Relaxed structures from a DFT study of B on Al's site in YAl3N4 (Cm)

They can include metastable forms and reference structures, such as a clean host or a free molecule. Learned potentials proposed many of the starting structures, and made any amorphous part.

A periodic cell (Al26BN36Y9), relaxed in r2SCAN:
72
Lattice="0 -9.8123 0 9.1326 0 5.0285 -8.6343 -4.9061 5.0669" pbc="T T T"
N 0.163 -8.148 1.247
N 0.162 -1.667 1.249
N 0.143 -4.906 1.335
Al 1.871 -8.193 1.984
Al 1.871 -1.613 1.986
Al 1.846 -4.904 2.081
Al -1.291 -8.148 2.393
Al -1.339 -4.909 2.442
Al -1.293 -1.67 2.393
N -0.952 -9.815 3.343
N -1.206 -6.555 3.433
N -1.205 -3.262 3.435
N 4.644 -8.196 3.47
N 4.696 -4.909 3.455
N 4.645 -1.625 3.47
B 0.461 -9.806 3.747
N 1.181 -11.171 3.827
N 1.177 -8.434 3.824
N -4.493 -9.811 4.036
N 7.118 -6.584 4.014
N -4.6 -6.535 3.961
N 1.268 -4.901 3.961
N -4.601 -3.274 3.962
N 7.122 -3.225 4.012
Al -5.444 -11.438 4.525
Al -5.443 -8.184 4.524
Al 6.269 -8.199 4.508
Al 0.366 -6.59 4.466
Al -5.492 -4.905 4.451
Al 6.292 -4.905 4.496
Al 0.364 -3.221 4.471
Al 6.27 -1.611 4.506
Y 3.076 -11.394 5.021
Y -2.47 -9.813 5.023
Y 3.075 -8.239 5.021
Y -2.695 -13.078 5.066
Y -2.693 -6.547 5.067
Y 3.208 -4.908 5.056
N 3.366 -6.593 6.348
N -2.572 -11.428 6.408
N 3.361 -9.815 6.421
N -2.574 -8.201 6.408
N -2.566 -4.907 6.416
N 3.366 -3.226 6.351
N 6.052 -8.203 6.548
N 0.115 -6.575 6.515
N -5.795 -4.905 6.451
N 6.012 -4.906 6.524
N 0.116 -3.236 6.52
N 6.049 -1.609 6.546
N -5.8 -11.447 6.56
N -5.802 -8.172 6.559
N 0.067 -9.812 7.039
Al 5.066 -6.567 7.123
Al -0.854 -4.905 7.139
Al 5.067 -3.248 7.124
Al -0.895 -11.422 7.237
Al 5.06 -9.811 7.159
Al -0.895 -8.201 7.235
Al -4.043 -11.445 7.541
Al -4.045 -8.186 7.54
Al 1.921 -6.571 7.507
Al -4.058 -4.91 7.524
Al 1.921 -3.25 7.509
Al 1.879 -9.817 7.588
N 2.031 -4.911 8.439
N 2.108 -11.47 8.534
N 2.111 -8.163 8.532
N -1.457 -4.904 9.009
Y 0.492 -11.41 10.015
Y 0.496 -8.214 10.014
Y 0.503 -4.906 10.026

A periodic cell (Al26BN36Y9, charge +2), relaxed in r2SCAN:
72
Lattice="0 -9.8123 0 9.1326 0 5.0285 -8.6343 -4.9061 5.0669" pbc="T T T"
Y 0.003 -3.206 0.01
N 0.151 -8.128 1.197
N 0.15 -4.838 1.334
N 0.366 -1.612 1.499
Al 2.165 -1.629 1.618
Al 1.85 -8.136 1.953
Al 1.87 -4.896 2.055
Al -1.304 -8.069 2.354
Al -1.365 -4.865 2.41
Al -1.187 -1.613 2.522
N -0.963 -9.663 3.394
N -1.232 -6.475 3.406
N 4.722 -4.931 3.408
N 4.632 -8.187 3.475
N -1.167 -3.243 3.512
N 4.561 -1.664 3.476
N 1.132 -8.159 3.774
N -4.637 -6.561 3.92
N -4.648 -3.283 3.887
N -4.521 -9.846 3.951
N 1.32 -4.916 3.961
N 7.149 -0.048 3.957
B 0.282 -9.353 4.105
Al -5.447 -8.243 4.408
Al 0.363 -6.532 4.428
Al -5.5 -4.908 4.37
Al 6.322 -4.927 4.434
Al -5.473 -11.454 4.473
Al 6.271 -8.198 4.484
Al 6.244 -1.662 4.491
Al 0.226 -3.585 4.68
Y 2.815 -11.408 4.988
Y -2.549 -9.868 5.007
Y 3.026 -8.293 5.027
Y -2.726 -6.587 5.034
Y 3.28 -4.934 5.046
Y -2.79 -3.328 5.048
Y 9.093 -0.021 5.022
N 0.788 -10.231 5.22
N 3.349 -6.637 6.335
N 3.332 -3.2 6.301
N -2.578 -11.501 6.373
N 3.457 -9.923 6.373
N -5.714 -8.224 6.444
N -2.534 -8.24 6.374
N -2.567 -4.962 6.406
N -5.723 -4.845 6.429
N -5.809 -11.436 6.499
N 6.072 -8.188 6.504
N 0.115 -6.597 6.483
N 5.996 -4.892 6.465
N 0.171 -9.944 6.644
N 0.1 -3.362 6.577
N 6.187 -1.643 6.553
Al 5.143 -9.851 7.091
Al -0.851 -8.192 7.142
Al 5.062 -6.586 7.083
Al 5.057 -3.219 7.066
Al -0.902 -11.556 7.165
Al -0.89 -4.994 7.182
Al -4.053 -11.465 7.51
Al 1.987 -9.878 7.541
Al -4.002 -8.217 7.515
Al 1.894 -6.598 7.477
Al 1.924 -3.303 7.52
Al -4.017 -4.911 7.553
N 2.06 -11.494 8.495
N 2.023 -8.237 8.497
N 1.982 -4.961 8.466
N -1.458 -11.491 9.003
N -1.433 -8.183 9.001
Y 0.502 -11.362 10.014

A periodic cell (Al26BN36Y9, charge +4), relaxed in r2SCAN:
72
Lattice="0 -9.8123 0 9.1326 0 5.0285 -8.6343 -4.9061 5.0669" pbc="T T T"
Y -0.022 -0.026 0.015
N 0.173 -8.119 1.216
N 0.158 -4.835 1.307
N 0.375 -1.63 1.512
Al 2.167 -1.625 1.634
Al 1.868 -8.167 1.959
Al 1.866 -4.909 2.051
Al -1.31 -8.05 2.319
Al -1.347 -4.88 2.391
Al -1.178 -1.65 2.513
N -0.995 -9.67 3.373
N 4.684 -8.18 3.438
N -1.191 -6.495 3.393
N 4.723 -4.938 3.408
N -1.145 -3.271 3.521
N 4.529 -1.668 3.504
N 1.187 -8.239 3.833
N -4.708 -9.843 3.851
N -4.6 -6.539 3.94
N -4.629 -3.3 3.89
N 1.346 -4.975 3.963
N 7.165 -0.061 3.973
B 0.195 -9.268 4.094
Al 0.381 -6.572 4.444
Al -5.495 -4.912 4.375
Al 6.32 -4.935 4.436
Al 6.299 -8.205 4.47
Al -5.441 -8.139 4.495
Al 6.235 -1.665 4.497
Al -5.483 -11.56 4.555
Al 0.198 -3.726 4.687
Y -2.688 -9.845 4.941
Y 2.764 -11.418 4.971
Y 3.145 -8.206 5.003
Y -2.684 -6.543 5.023
Y 3.305 -4.906 5.06
Y -2.779 -3.338 5.052
N 0.332 -10.153 5.329
N 3.513 -9.916 6.24
N -2.591 -11.459 6.33
N -2.615 -8.234 6.323
N 3.351 -3.148 6.289
N 3.371 -6.596 6.359
N -2.544 -4.952 6.43
N -5.716 -4.851 6.427
N -5.8 -11.457 6.511
N -0.188 -9.946 6.48
N -5.72 -8.223 6.463
N 6.076 -8.178 6.489
N 0.1 -6.616 6.484
N 6.012 -4.89 6.464
N 0.115 -3.357 6.557
N 6.207 -1.649 6.561
Al 5.216 -9.851 6.981
Al 5.078 -6.555 7.097
Al 5.077 -3.22 7.069
Al -0.971 -11.656 7.195
Al -0.978 -8.116 7.153
Al -0.876 -5.006 7.206
Al -4.045 -11.456 7.505
Al -4.029 -8.217 7.528
Al 1.898 -6.595 7.474
Al 1.943 -3.298 7.515
Al -4.016 -4.919 7.553
Al 2.68 -9.858 7.861
N 2.099 -11.494 8.487
N 2.07 -8.216 8.502
N 1.984 -4.951 8.461
N -1.453 -11.503 9.002
N -1.465 -8.178 8.989
Y 0.522 -11.361 9.991
Y 0.499 -8.11 10.074

A periodic cell (Al26BN36Y9, charge -2), relaxed in r2SCAN:
72
Lattice="0 -9.8123 0 9.1326 0 5.0285 -8.6343 -4.9061 5.0669" pbc="T T T"
N 0.193 -8.216 1.187
N 0.138 -4.858 1.227
N 0.145 -1.692 1.175
Al 1.921 -8.335 1.897
Al 1.88 -1.678 1.903
Al 1.867 -4.814 1.964
Al -1.33 -1.692 2.336
Al -1.242 -8.195 2.355
Al -1.345 -4.883 2.359
N -0.952 -9.878 3.313
N -1.079 -6.54 3.317
N -1.315 -3.28 3.404
N 4.577 -8.16 3.485
N 4.608 -4.914 3.496
N 4.584 -1.615 3.493
B 0.506 -10.069 3.594
N 1.489 -9.043 3.566
N 1.08 -1.643 3.73
N 1.282 -4.622 3.756
N -4.441 -9.824 4.045
N -4.447 -6.537 4.02
N -4.547 -3.25 3.97
N 7.028 -9.75 4.086
N 7.064 -6.571 4.091
N 6.939 -3.257 4.127
Al 0.598 -6.344 4.152
Al 0.3 -3.205 4.352
Al -5.414 -11.437 4.527
Al -5.394 -4.912 4.458
Al -5.343 -8.172 4.561
Al 6.173 -8.163 4.591
Al 6.191 -4.921 4.578
Al 6.172 -1.598 4.579
Y 2.945 -11.305 4.974
Y -2.428 -9.798 5.029
Y 2.881 -8.128 4.989
Y -2.684 -13.066 5.128
Y -2.514 -6.532 5.053
Y 3.067 -4.932 5.085
N 3.351 -3.171 6.3
N -2.578 -11.379 6.449
N 3.326 -9.748 6.408
N -2.559 -8.173 6.426
N -5.718 -4.982 6.361
N -5.814 -11.465 6.52
N -5.726 -8.171 6.501
N 3.403 -6.558 6.457
N -2.572 -4.926 6.454
N 0.075 -13.046 6.631
N 6.006 -11.407 6.564
N 6.064 -8.189 6.61
N 5.992 -4.907 6.556
Al 5.042 -3.231 7.119
Al 5.03 -9.785 7.154
Al 5.082 -6.563 7.166
Al -0.926 -11.39 7.331
N 0.061 -9.758 7.274
Al -0.942 -4.91 7.334
Al -0.972 -8.15 7.41
N 0.054 -6.532 7.397
Al -4.095 -4.911 7.547
Al 1.966 -3.225 7.53
Al -4.094 -11.426 7.559
Al 1.935 -9.772 7.649
Al -4.041 -8.176 7.578
Al 1.957 -6.544 7.633
N 2.147 -11.447 8.548
N 2.162 -4.839 8.493
N 2.23 -8.163 8.616
Y 0.436 -8.194 9.86
Y 0.479 -4.959 9.91
Y 0.499 -11.429 9.997

A periodic cell (Al26BN36Y9, charge -4), relaxed in r2SCAN:
72
Lattice="0 -9.8123 0 9.1326 0 5.0285 -8.6343 -4.9061 5.0669" pbc="T T T"
N 0.125 -4.882 1.122
N 0.171 -8.132 1.251
N 0.156 -1.666 1.346
Al 2.025 -8.141 1.809
Al 1.925 -4.948 1.811
Al -1.558 -8.171 2.121
Al -1.47 -4.889 2.183
Al -1.528 -1.687 2.202
Al 1.808 -1.438 2.19
N -1.885 -9.819 2.793
N -1.4 -6.531 3.073
N -1.266 -3.294 3.225
N 4.679 -8.189 3.345
N 4.571 -4.954 3.457
N 4.488 -1.674 3.466
N 1.67 -7.886 3.594
N 1.149 -5.094 3.585
Al 0.545 -3.36 3.644
Al 0.314 -6.718 3.679
N 1.17 -10.305 3.963
N -4.452 -6.564 4.01
N -4.475 -3.328 3.996
N -4.338 -9.832 4.101
B 0.797 -8.97 4.06
N 6.986 -6.539 4.129
N 6.976 -3.301 4.146
N 6.95 -9.878 4.188
Al -5.264 -11.413 4.499
Al 6.177 -8.181 4.492
Al -5.286 -8.261 4.558
Al -5.357 -4.962 4.551
Al 6.128 -4.923 4.561
Al 6.064 -1.707 4.578
Y 2.913 -4.946 4.948
Y 2.802 -11.457 5.048
Y -1.784 -9.809 4.994
Y -2.489 -6.664 5.031
Y -2.538 -3.318 5.046
Y 3.29 -8.272 5.113
N -5.683 -11.442 6.39
N -2.444 -11.441 6.361
N -2.527 -8.284 6.435
N 5.768 -8.087 6.359
N 3.239 -6.525 6.382
N -2.509 -5.003 6.421
N 3.198 -3.358 6.374
N 3.419 -9.925 6.463
N -5.735 -8.235 6.459
N -5.726 -4.902 6.461
N 5.862 -4.91 6.492
N 5.843 -1.815 6.456
Al 4.969 -6.519 7.126
Al 4.912 -3.327 7.099
Al 5.276 -9.87 7.268
N 0.046 -13.142 7.432
Al -0.934 -11.493 7.438
N 0.09 -9.863 7.356
Al -0.944 -8.213 7.442
N 0.067 -6.58 7.425
Al -3.992 -11.435 7.451
Al -4.093 -8.24 7.49
Al -4.048 -4.954 7.518
Al -0.958 -4.974 7.481
Al 2.009 -9.847 7.675
Al 1.943 -6.571 7.696
Al 1.933 -3.336 7.715
N 2.262 -11.493 8.605
N 2.27 -8.215 8.6
N 2.185 -4.958 8.674
Y 0.484 -11.444 9.861
Y 0.508 -8.112 9.893
Y 0.441 -4.927 10.024

A periodic cell (Al26BN36Y9, charge -3, atomic moments summing to 0.5 μB), relaxed in r2SCAN:
72
Lattice="0 -9.8123 0 9.1326 0 5.0285 -8.6343 -4.9061 5.0669" pbc="T T T"
N 0.15 -4.902 1.115
N 0.162 -1.634 1.081
N 0.201 -8.203 1.16
Al 1.918 -4.894 1.806
Al 1.91 -1.648 1.796
Al 1.922 -8.339 1.867
Al -1.423 -4.929 2.16
Al -1.382 -1.636 2.175
Al -1.265 -8.181 2.296
Al 4.536 -9.802 2.515
N -1.37 -3.28 3.076
N -0.973 -9.884 3.249
N -1.152 -6.509 3.199
B 0.498 -10.088 3.499
N 1.473 -9.062 3.549
N 4.519 -8.153 3.528
N 4.572 -4.91 3.468
N 4.513 -1.637 3.498
N 1.396 -4.709 3.563
N 1.085 -1.664 3.591
Al 0.305 -3.3 3.798
N -4.373 -6.544 4.026
N -4.407 -3.255 4.015
N -4.352 -9.814 4.052
N 6.905 -9.79 4.169
N 6.946 -6.534 4.185
Al 0.448 -6.214 4.164
N 6.898 -3.26 4.171
Al -5.275 -8.173 4.546
Al -5.282 -4.909 4.503
Al -5.291 -11.447 4.569
Al 6.109 -8.166 4.635
Al 6.12 -4.906 4.587
Al 6.097 -1.613 4.599
Y 2.86 -11.32 4.976
Y 2.8 -8.108 5.001
Y -2.357 -9.805 5.053
Y -2.433 -6.504 5.073
Y 3.046 -4.899 5.089
Y -2.441 -3.296 5.073
N 3.299 -3.159 6.345
N -2.53 -11.438 6.447
N 3.302 -9.733 6.375
N -5.705 -8.174 6.441
N -2.531 -8.166 6.44
N 3.366 -6.545 6.435
N -5.671 -4.972 6.378
N -5.75 -11.495 6.503
N 5.924 -11.396 6.548
N -2.579 -4.897 6.491
N 5.887 -4.906 6.518
N 6.018 -8.189 6.618
Al 5.009 -9.779 7.147
Al 5.028 -3.229 7.141
Al 5.056 -6.562 7.16
N 0.062 -9.787 7.401
N 0.087 -13.06 7.508
Al -0.966 -11.44 7.485
Al -0.98 -8.143 7.478
Al -0.981 -4.887 7.457
Al -4.069 -11.453 7.563
Al -4.062 -8.178 7.56
N 0.068 -6.526 7.622
Al 1.994 -13.04 7.684
Al 1.979 -9.784 7.691
Al 1.992 -6.531 7.694
N 2.298 -11.407 8.606
N 2.299 -8.17 8.612
N 2.297 -4.872 8.564
Y 0.455 -8.17 9.809
Y 0.462 -4.902 9.794
Y 0.497 -11.477 9.867

A periodic cell (Al26BN36Y9, charge -1, atomic moments summing to 0.6 μB), relaxed in r2SCAN:
72
Lattice="0 -9.8123 0 9.1326 0 5.0285 -8.6343 -4.9061 5.0669" pbc="T T T"
N 0.175 -8.173 1.225
N 0.143 -1.703 1.227
N 0.145 -4.909 1.315
Al 1.882 -8.262 1.974
Al 1.865 -1.668 1.958
Al 1.843 -4.876 2.076
Al -1.229 -8.169 2.425
Al -1.332 -1.694 2.367
Al -1.307 -4.911 2.461
N -0.974 -9.877 3.333
N -1.274 -3.261 3.438
N 4.632 -8.185 3.483
N -1.087 -6.565 3.462
N 4.667 -4.902 3.483
N 4.62 -1.619 3.478
B 0.471 -9.957 3.679
N 1.276 -8.731 3.712
N 1.134 -11.333 3.789
N 1.243 -4.711 3.914
N -4.498 -9.817 4.038
N 7.147 -9.795 3.984
N 7.097 -6.573 4.046
N -4.528 -6.536 4.008
N -4.605 -3.271 3.968
N 7.074 -3.22 4.041
Al 0.326 -3.168 4.435
Al -5.451 -11.44 4.534
Al -5.417 -8.172 4.538
Al 6.247 -8.188 4.544
Al 0.502 -6.449 4.512
Al -5.466 -4.92 4.459
Al 6.257 -4.904 4.536
Al 6.235 -1.605 4.525
Y 3.025 -11.362 5.017
Y -2.475 -9.804 5.02
Y 3.003 -8.165 5.007
Y -2.719 -13.06 5.095
Y -2.605 -6.536 5.086
Y 3.136 -4.942 5.062
N 3.358 -3.217 6.332
N -2.578 -11.395 6.429
N 3.342 -9.779 6.42
N -2.576 -8.195 6.422
N 3.427 -6.568 6.429
N -5.784 -4.952 6.421
N -2.58 -4.894 6.437
N 6.019 -11.419 6.538
N -5.783 -8.186 6.532
N 0.093 -13.021 6.558
N -5.811 -11.464 6.564
N 6.088 -8.198 6.591
N 0.088 -6.527 6.631
N 6.039 -4.907 6.555
N 0.066 -9.784 7.135
Al 5.052 -3.252 7.125
Al 5.046 -9.795 7.156
Al 5.101 -6.563 7.158
Al -0.882 -4.872 7.189
Al -0.908 -11.396 7.277
Al -0.913 -8.181 7.276
Al 1.945 -6.548 7.528
Al -4.081 -4.909 7.534
Al 1.933 -3.236 7.515
Al -4.063 -11.433 7.557
Al 1.897 -9.789 7.608
Al -4.053 -8.183 7.554
N 2.11 -11.455 8.542
N 2.054 -4.888 8.461
N 2.132 -8.137 8.561
Y 0.487 -11.425 10.016
Y 0.47 -8.24 9.979
Y 0.497 -4.932 10.016

A periodic cell (Al26BN36Y9, charge +1, atomic moments summing to 0.7 μB), relaxed in r2SCAN:
72
Lattice="0 -9.8123 0 9.1326 0 5.0285 -8.6343 -4.9061 5.0669" pbc="T T T"
N 0.168 -8.168 1.274
N 0.165 -1.647 1.274
N 0.147 -4.907 1.361
Al 1.881 -8.206 1.993
Al 1.879 -1.606 1.993
Al 1.853 -4.907 2.1
Al -1.295 -8.15 2.406
Al -1.348 -4.907 2.449
Al -1.297 -1.665 2.404
N -0.97 -9.814 3.373
N -1.212 -6.555 3.434
N -1.212 -3.26 3.433
N 4.671 -8.182 3.452
N 4.707 -4.906 3.451
N 4.673 -1.632 3.45
N 1.18 -11.18 3.846
B 0.455 -9.815 3.752
N 1.178 -8.443 3.848
N -4.553 -9.812 4.008
N 7.155 -6.569 4.001
N -4.615 -6.538 3.955
N 1.27 -4.905 3.973
N -4.616 -3.272 3.955
N 7.156 -3.239 4.003
Al -5.502 -4.906 4.449
Al -5.463 -11.452 4.529
Al -5.462 -8.172 4.53
Al 6.282 -8.2 4.499
Al 0.358 -6.586 4.465
Al 6.299 -4.905 4.494
Al 0.358 -3.225 4.463
Al 6.283 -1.612 4.499
Y 3.095 -11.403 5.002
Y -2.545 -9.811 4.988
Y 3.093 -8.225 5.002
Y -2.709 -13.079 5.056
Y -2.708 -6.546 5.058
Y 3.211 -4.908 5.06
N 3.361 -6.597 6.349
N 3.359 -3.219 6.349
N -2.562 -11.415 6.39
N 3.357 -9.815 6.397
N -2.563 -8.211 6.391
N -2.553 -4.905 6.402
N 6.055 -8.201 6.536
N 0.116 -6.579 6.514
N -5.786 -4.906 6.457
N 6.011 -4.906 6.508
N 0.117 -3.232 6.516
N 6.053 -1.612 6.537
N -5.805 -11.453 6.556
N -5.806 -8.171 6.555
N 0.081 -9.812 7.074
Al 5.06 -9.813 7.135
Al 5.062 -6.565 7.118
Al -0.853 -4.905 7.138
Al 5.06 -3.247 7.117
Al -0.919 -11.497 7.235
Al -0.919 -8.127 7.237
Al -4.041 -11.433 7.527
Al -4.041 -8.193 7.527
Al 1.918 -6.564 7.504
Al -4.038 -4.907 7.514
Al 1.916 -3.251 7.504
Al 1.98 -9.813 7.631
N 2.024 -4.908 8.435
N 2.076 -11.465 8.539
N 2.078 -8.162 8.538
N -1.448 -4.905 9.004
Y 0.507 -4.907 10.028
Y 0.504 -11.416 10.063
Y 0.506 -8.21 10.062

A periodic cell (Al26BN36Y9, charge +3, atomic moments summing to 0.7 μB), relaxed in r2SCAN:
72
Lattice="0 -9.8123 0 9.1326 0 5.0285 -8.6343 -4.9061 5.0669" pbc="T T T"
N 0.158 -8.103 1.181
N 0.15 -4.829 1.292
N 0.369 -1.619 1.502
Al 2.158 -1.618 1.642
Al 1.843 -8.147 1.951
Al 1.855 -4.904 2.044
Al -1.293 -8.052 2.333
Al -1.349 -4.866 2.386
Al -1.172 -1.628 2.522
N -0.991 -9.654 3.387
N -1.201 -6.473 3.387
N 4.706 -4.937 3.408
N 4.636 -8.187 3.474
N -1.137 -3.257 3.514
N 4.514 -1.667 3.504
N 1.155 -8.199 3.784
N -4.676 -9.842 3.876
N -4.595 -6.537 3.942
N -4.628 -3.304 3.897
N 1.342 -4.953 3.955
N 7.15 -0.059 3.969
B 0.238 -9.314 4.105
Al 0.374 -6.556 4.424
Al -5.498 -4.914 4.379
Al 6.309 -4.932 4.424
Al 6.278 -8.198 4.468
Al -5.425 -8.147 4.5
Al 6.23 -1.67 4.485
Al -5.465 -11.551 4.566
Al 0.214 -3.681 4.685
Y 2.759 -11.392 5.022
Y -2.628 -9.867 4.99
Y 3.067 -8.252 5.026
Y -2.679 -6.557 5.03
Y -2.775 -3.366 5.041
Y 9.094 -0.028 5.037
Y 3.296 -4.908 5.064
N 0.572 -10.179 5.302
N -2.649 -11.515 6.334
N 3.566 -9.917 6.277
N -2.625 -8.23 6.341
N 3.342 -3.165 6.305
N -0.172 -9.962 6.45
N 3.368 -6.615 6.353
N -2.566 -4.967 6.439
N -5.73 -4.841 6.426
N -5.814 -11.448 6.516
N -5.731 -8.215 6.464
N 6.093 -8.168 6.491
N 0.104 -6.625 6.474
N 6.004 -4.888 6.461
N 0.099 -3.362 6.564
N 6.217 -1.653 6.56
Al 5.248 -9.843 7.006
Al -0.978 -11.595 7.144
Al -0.938 -8.197 7.111
Al 5.079 -6.565 7.095
Al 5.072 -3.217 7.073
Al -0.889 -5.013 7.198
Al -4.072 -11.471 7.518
Al -4.039 -8.211 7.532
Al 1.897 -6.598 7.476
Al 1.933 -3.301 7.522
Al -4.034 -4.916 7.564
Al 2.675 -9.86 7.862
N 2.117 -11.501 8.501
N 2.085 -8.213 8.514
N 1.978 -4.958 8.467
N -1.475 -11.497 8.975
N -1.461 -8.188 8.973
Y 0.503 -11.347 9.961
Y 0.493 -8.089 10.065

A periodic cell (Al26BN36Y9), relaxed in r2SCAN:
72
Lattice="0 -9.8123 0 9.1326 0 5.0285 -8.6343 -4.9061 5.0669" pbc="T T T"
N 0.044 -8.101 1.353
N 0.136 -4.911 1.373
N 0.046 -1.719 1.353
Al 1.788 -8.197 2.029
Al 1.79 -1.617 2.03
Al 1.854 -4.907 2.103
Al -1.388 -8.167 2.483
Al -1.351 -4.911 2.488
Al -1.387 -1.657 2.481
N -1.219 -9.819 3.447
N 4.876 -8.445 3.369
N 4.695 -4.911 3.429
N 4.883 -1.385 3.366
N -1.275 -6.539 3.509
N -1.272 -3.284 3.508
N 1.294 -8.182 3.933
N 1.298 -1.628 3.934
N -4.657 -9.811 3.955
N -4.641 -6.534 3.952
N 1.261 -4.905 3.961
N -4.64 -3.276 3.952
Al -5.589 -4.905 4.418
Al -5.526 -11.461 4.475
Al 0.403 -9.812 4.46
Al -5.525 -8.163 4.474
Al 6.421 -8.214 4.524
Al 0.384 -6.556 4.469
Al 6.302 -4.907 4.474
Al 0.385 -3.255 4.469
Al 6.424 -1.602 4.523
Y 3.284 -8.215 4.924
Y 3.288 -1.598 4.922
Y -2.724 -9.815 5.036
Y -2.758 -6.474 5.145
Y -8.451 -4.909 5.144
Y 3.186 -4.905 5.053
Y -2.757 -3.345 5.142
N -6.228 -4.906 6.243
N 3.325 -9.814 6.33
N 3.372 -6.604 6.321
N 3.372 -3.207 6.321
N -2.571 -11.462 6.383
N -2.569 -8.171 6.382
N 0.088 -9.813 6.511
N 6.005 -8.187 6.509
N 0.106 -6.563 6.496
N 6.016 -4.907 6.503
N 0.105 -3.25 6.495
N 6.004 -1.627 6.508
N -5.804 -11.472 6.551
N -5.803 -8.154 6.552
N -2.539 -4.907 6.638
Al -0.865 -11.448 7.129
Al 5.025 -9.813 7.117
Al -0.863 -8.18 7.129
Al 5.053 -6.552 7.122
Al 5.054 -3.262 7.121
Al -0.731 -4.907 7.208
Al 1.883 -6.578 7.438
Al 1.882 -3.241 7.437
Al -4.022 -11.512 7.508
Al 1.871 -9.818 7.471
Al -4.018 -8.12 7.509
B -3.377 -4.912 7.827
N 1.966 -4.909 8.33
N 2.002 -11.451 8.471
N 2.003 -8.183 8.47
N -1.458 -11.446 9.003
N -1.455 -8.183 9.003
N -1.286 -4.907 9.079
Y 0.482 -11.422 10.072
Y 0.486 -8.21 10.072

A periodic cell (Al26BN36Y9, charge +2), relaxed in r2SCAN:
72
Lattice="0 -9.8123 0 9.1326 0 5.0285 -8.6343 -4.9061 5.0669" pbc="T T T"
Y 0.249 -9.814 0.183
N 0.11 -8.087 1.406
N 0.119 -4.909 1.394
N 0.113 -1.728 1.405
Al 1.809 -8.076 2.114
Al 1.835 -4.908 2.123
Al 1.812 -1.736 2.112
Al -1.368 -8.152 2.51
Al -1.358 -4.905 2.539
Al -1.367 -1.659 2.509
B 4.67 -9.807 2.688
N 4.923 -8.464 3.307
N 4.924 -1.346 3.294
N -1.158 -9.812 3.439
N 4.7 -4.91 3.443
N -1.335 -6.536 3.593
N -1.332 -3.272 3.588
N -4.598 -6.565 3.933
N -4.599 -3.245 3.927
N -4.601 -9.811 3.953
N 1.346 -8.157 3.986
N 1.244 -4.906 3.982
N 1.347 -1.653 3.984
Al -5.471 -4.905 4.367
Al -5.486 -11.433 4.473
Al 0.45 -9.812 4.478
Al 6.484 -8.254 4.462
Al -5.485 -8.192 4.473
Al 0.368 -6.551 4.5
Al 6.315 -4.908 4.481
Al 0.37 -3.261 4.498
Al 6.481 -1.559 4.456
Y 3.358 -1.61 4.946
Y -2.661 -9.818 5.012
Y 3.357 -8.202 4.953
Y 9.112 -6.516 5.021
Y 9.111 -3.301 5.022
Y 3.174 -4.909 5.074
Y -2.836 -6.389 5.301
Y -2.835 -3.431 5.291
N 3.356 -9.815 6.331
N 3.431 -6.602 6.339
N -6.035 -4.906 6.324
N -4.477 -4.887 6.345
N 3.431 -3.211 6.333
N -2.566 -11.491 6.358
N -2.567 -8.147 6.357
N 0.099 -9.813 6.517
N 6.057 -8.199 6.464
N 0.148 -6.572 6.517
N 6.054 -4.906 6.5
N 0.149 -3.242 6.515
N 6.058 -1.611 6.462
N -5.784 -11.448 6.563
N -5.783 -8.178 6.564
Al -0.849 -11.445 7.13
Al 5.074 -9.812 7.11
Al -0.849 -8.185 7.13
Al 5.134 -6.564 7.11
Al 5.134 -3.246 7.106
Al -0.051 -4.906 7.447
Al 1.983 -12.965 7.453
Al -4.02 -11.456 7.484
Al 1.893 -9.813 7.471
Al -4.021 -8.178 7.484
Al 1.98 -6.658 7.455
N 1.882 -4.905 8.289
N 2.027 -11.421 8.505
N 2.027 -8.205 8.505
N -1.452 -11.455 8.982
N -1.454 -8.171 8.983
N -1.138 -4.907 9.007

A periodic cell (Al26BN36Y9, charge +4), relaxed in r2SCAN:
72
Lattice="0 -9.8123 0 9.1326 0 5.0285 -8.6343 -4.9061 5.0669" pbc="T T T"
Y 0.259 -9.797 0.183
N 0.131 -8.07 1.405
N 0.138 -4.909 1.39
N 0.132 -1.708 1.402
Al 1.841 -4.846 2.133
Al 1.757 -1.84 2.197
Al 1.621 -7.69 2.304
Al -1.377 -8.166 2.504
Al -1.351 -4.897 2.519
Al -1.363 -1.647 2.506
B 4.652 -9.845 2.812
N 4.921 -8.482 3.269
N 4.929 -1.375 3.305
N -1.146 -9.804 3.433
N 4.706 -4.898 3.44
N -1.305 -6.539 3.577
N -1.322 -3.267 3.583
N -4.602 -9.828 3.945
N -4.552 -6.577 3.903
N -4.591 -3.286 3.95
N 1.244 -4.893 3.994
N 1.342 -1.647 4.025
N 1.324 -8.104 4.072
Al -5.501 -4.95 4.074
Al -5.476 -8.199 4.44
Al -5.49 -11.447 4.456
Al 0.438 -9.801 4.509
Al 6.495 -8.257 4.456
Al 6.315 -4.901 4.478
Al 0.366 -3.259 4.523
Al 6.505 -1.573 4.478
Al 0.35 -6.503 4.573
Y -2.661 -9.807 4.999
Y 3.374 -8.202 4.969
Y 3.365 -1.64 4.978
Y 3.186 -4.91 5.075
Y -2.764 -6.386 5.229
Y -2.781 -3.431 5.272
N -5.786 -5.204 6.162
N -2.578 -11.487 6.338
N 3.358 -9.822 6.328
N -2.57 -8.12 6.338
N 6.065 -8.211 6.439
N 3.429 -6.602 6.351
N 3.431 -3.231 6.37
N 0.09 -9.81 6.52
N 0.114 -6.561 6.53
N -4.576 -4.933 6.485
N 6.064 -4.911 6.493
N 0.12 -3.242 6.519
N 6.066 -1.618 6.458
N -5.785 -11.407 6.598
N -5.778 -8.166 6.57
Al -0.865 -11.432 7.122
Al 5.077 -9.825 7.105
Al -0.863 -8.19 7.134
Al 5.158 -6.581 7.074
Al 5.154 -3.248 7.104
Al 1.94 -12.951 7.429
Al 1.937 -6.688 7.415
Al -4.009 -11.425 7.483
Al 1.89 -9.816 7.467
Al -4.009 -8.185 7.478
Al -0.077 -4.903 7.452
N 1.858 -4.918 8.262
N 2.017 -11.429 8.503
N 2.027 -8.205 8.495
N -1.478 -11.46 8.966
N -1.447 -8.174 8.982
N -1.129 -4.909 9.03
Y 0.452 -11.402 10.056
Y 0.487 -8.202 10.08
